Relaxed structures: Sr3PbSe4

Biaxial strain was applied to Sr3PbSe4 in the (001) plane. Positive strain is tensile. The atoms and the rest of the lattice relaxed, so that the only stress is the imposed one.

Sr3PbSe4 (P4/mmm), relaxed in r2SCAN+rVV10:
{"group": "P4/mmm", "cell": {"a": 4.394, "c": 12.456}, "sites": [["Pb", "1b", 0, 0, 0.5], ["Se", "1c", 0.5, 0.5, 0], ["Se", "1d", 0.5, 0.5, 0.5], ["Se", "2g", 0, 0, 0.2507], ["Sr", "1a", 0, 0, 0], ["Sr", "2h", 0.5, 0.5, 0.2521]]}

Sr3PbSe4 (P4/mmm), -1% biaxial strain in the (001) plane, relaxed in r2SCAN:
{"group": "P4/mmm", "cell": {"a": 4.374, "c": 12.559}, "sites": [["Pb", "1b", 0, 0, 0.5], ["Se", "1c", 0.5, 0.5, 0], ["Se", "1d", 0.5, 0.5, 0.5], ["Se", "2g", 0, 0, 0.2508], ["Sr", "1a", 0, 0, 0], ["Sr", "2h", 0.5, 0.5, 0.2522]]}

Sr3PbSe4 (P4/mmm), -1% biaxial strain in the (001) plane, relaxed in PBEsol:
{"group": "P4/mmm", "cell": {"a": 4.319, "c": 12.404}, "sites": [["Pb", "1b", 0, 0, 0.5], ["Se", "1c", 0.5, 0.5, 0], ["Se", "1d", 0.5, 0.5, 0.5], ["Se", "2g", 0, 0, 0.2507], ["Sr", "1a", 0, 0, 0], ["Sr", "2h", 0.5, 0.5, 0.2522]]}

Sr3PbSe4 (P4/mmm), -1% biaxial strain in the (001) plane, relaxed in r2SCAN+rVV10:
{"group": "P4/mmm", "cell": {"a": 4.35, "c": 12.487}, "sites": [["Pb", "1b", 0, 0, 0.5], ["Se", "1c", 0.5, 0.5, 0], ["Se", "1d", 0.5, 0.5, 0.5], ["Se", "2g", 0, 0, 0.2507], ["Sr", "1a", 0, 0, 0], ["Sr", "2h", 0.5, 0.5, 0.2522]]}

Sr3PbSe4 (P4/mmm), -0.5% biaxial strain in the (001) plane, relaxed in r2SCAN:
{"group": "P4/mmm", "cell": {"a": 4.396, "c": 12.541}, "sites": [["Pb", "1b", 0, 0, 0.5], ["Se", "1c", 0.5, 0.5, 0], ["Se", "1d", 0.5, 0.5, 0.5], ["Se", "2g", 0, 0, 0.2508], ["Sr", "1a", 0, 0, 0], ["Sr", "2h", 0.5, 0.5, 0.2522]]}

Sr3PbSe4 (P4/mmm), -0.5% biaxial strain in the (001) plane, relaxed in PBEsol:
{"group": "P4/mmm", "cell": {"a": 4.341, "c": 12.388}, "sites": [["Pb", "1b", 0, 0, 0.5], ["Se", "1c", 0.5, 0.5, 0], ["Se", "1d", 0.5, 0.5, 0.5], ["Se", "2g", 0, 0, 0.2507], ["Sr", "1a", 0, 0, 0], ["Sr", "2h", 0.5, 0.5, 0.2521]]}

Sr3PbSe4 (P4/mmm), -0.5% biaxial strain in the (001) plane, relaxed in r2SCAN+rVV10:
{"group": "P4/mmm", "cell": {"a": 4.372, "c": 12.472}, "sites": [["Pb", "1b", 0, 0, 0.5], ["Se", "1c", 0.5, 0.5, 0], ["Se", "1d", 0.5, 0.5, 0.5], ["Se", "2g", 0, 0, 0.2507], ["Sr", "1a", 0, 0, 0], ["Sr", "2h", 0.5, 0.5, 0.2521]]}

Sr3PbSe4 (P4/mmm), +0.5% biaxial strain in the (001) plane, relaxed in r2SCAN:
{"group": "P4/mmm", "cell": {"a": 4.44, "c": 12.505}, "sites": [["Pb", "1b", 0, 0, 0.5], ["Se", "1c", 0.5, 0.5, 0], ["Se", "1d", 0.5, 0.5, 0.5], ["Se", "2g", 0, 0, 0.2508], ["Sr", "1a", 0, 0, 0], ["Sr", "2h", 0.5, 0.5, 0.2521]]}

Sr3PbSe4 (P4/mmm), +0.5% biaxial strain in the (001) plane, relaxed in PBEsol:
{"group": "P4/mmm", "cell": {"a": 4.385, "c": 12.356}, "sites": [["Pb", "1b", 0, 0, 0.5], ["Se", "1c", 0.5, 0.5, 0], ["Se", "1d", 0.5, 0.5, 0.5], ["Se", "2g", 0, 0, 0.2507], ["Sr", "1a", 0, 0, 0], ["Sr", "2h", 0.5, 0.5, 0.252]]}

Sr3PbSe4 (P4/mmm), +0.5% biaxial strain in the (001) plane, relaxed in r2SCAN+rVV10:
{"group": "P4/mmm", "cell": {"a": 4.416, "c": 12.44}, "sites": [["Pb", "1b", 0, 0, 0.5], ["Se", "1c", 0.5, 0.5, 0], ["Se", "1d", 0.5, 0.5, 0.5], ["Se", "2g", 0, 0, 0.2507], ["Sr", "1a", 0, 0, 0], ["Sr", "2h", 0.5, 0.5, 0.252]]}

Sr3PbSe4 (P4/mmm), +1% biaxial strain in the (001) plane, relaxed in r2SCAN:
{"group": "P4/mmm", "cell": {"a": 4.462, "c": 12.487}, "sites": [["Pb", "1b", 0, 0, 0.5], ["Se", "1c", 0.5, 0.5, 0], ["Se", "1d", 0.5, 0.5, 0.5], ["Se", "2g", 0, 0, 0.2508], ["Sr", "1a", 0, 0, 0], ["Sr", "2h", 0.5, 0.5, 0.252]]}

Sr3PbSe4 (P4/mmm), +1% biaxial strain in the (001) plane, relaxed in PBEsol:
{"group": "P4/mmm", "cell": {"a": 4.407, "c": 12.34}, "sites": [["Pb", "1b", 0, 0, 0.5], ["Se", "1c", 0.5, 0.5, 0], ["Se", "1d", 0.5, 0.5, 0.5], ["Se", "2g", 0, 0, 0.2507], ["Sr", "1a", 0, 0, 0], ["Sr", "2h", 0.5, 0.5, 0.252]]}

Sr3PbSe4 (P4/mmm), +1% biaxial strain in the (001) plane, relaxed in r2SCAN+rVV10:
{"group": "P4/mmm", "cell": {"a": 4.438, "c": 12.425}, "sites": [["Pb", "1b", 0, 0, 0.5], ["Se", "1c", 0.5, 0.5, 0], ["Se", "1d", 0.5, 0.5, 0.5], ["Se", "2g", 0, 0, 0.2507], ["Sr", "1a", 0, 0, 0], ["Sr", "2h", 0.5, 0.5, 0.252]]}

Sr3PbSe4 (P4/mmm), +1% biaxial strain in the (001) plane, other dimensions held, relaxed in r2SCAN:
{"group": "P4/mmm", "cell": {"a": 4.462, "c": 12.523}, "sites": [["Pb", "1b", 0, 0, 0.5], ["Se", "1c", 0.5, 0.5, 0], ["Se", "1d", 0.5, 0.5, 0.5], ["Se", "2g", 0, 0, 0.2508], ["Sr", "1a", 0, 0, 0], ["Sr", "2h", 0.5, 0.5, 0.2521]]}

Sr3PbSe4 (P4/mmm), +1% biaxial strain in the (001) plane, other dimensions held, relaxed in PBEsol:
{"group": "P4/mmm", "cell": {"a": 4.407, "c": 12.372}, "sites": [["Pb", "1b", 0, 0, 0.5], ["Se", "1c", 0.5, 0.5, 0], ["Se", "1d", 0.5, 0.5, 0.5], ["Se", "2g", 0, 0, 0.2507], ["Sr", "1a", 0, 0, 0], ["Sr", "2h", 0.5, 0.5, 0.252]]}

Sr3PbSe4 (P4/mmm), +1% biaxial strain in the (001) plane, other dimensions held, relaxed in r2SCAN+rVV10:
{"group": "P4/mmm", "cell": {"a": 4.438, "c": 12.456}, "sites": [["Pb", "1b", 0, 0, 0.5], ["Se", "1c", 0.5, 0.5, 0], ["Se", "1d", 0.5, 0.5, 0.5], ["Se", "2g", 0, 0, 0.2508], ["Sr", "1a", 0, 0, 0], ["Sr", "2h", 0.5, 0.5, 0.2521]]}
